Relaxed crystal structures

Sr2CuO2Br (R-3m), relaxed in r2SCAN:
{"group": "R-3m", "cell": {"a": 4.041, "c": 28.306}, "sites": [["Sr", "6c", 0, 0, 0.2474], ["Cu", "3a", 0, 0, 0], ["O", "6c", 0, 0, 0.0634], ["Br", "3b", 0, 0, 0.5]]}

CuScO2 (R-3m), relaxed in r2SCAN:
{"group": "R-3m", "cell": {"a": 3.214, "c": 17.043}, "sites": [["Cu", "3a", 0, 0, 0], ["Sc", "3b", 0, 0, 0.5], ["O", "6c", 0, 0, 0.107]]}
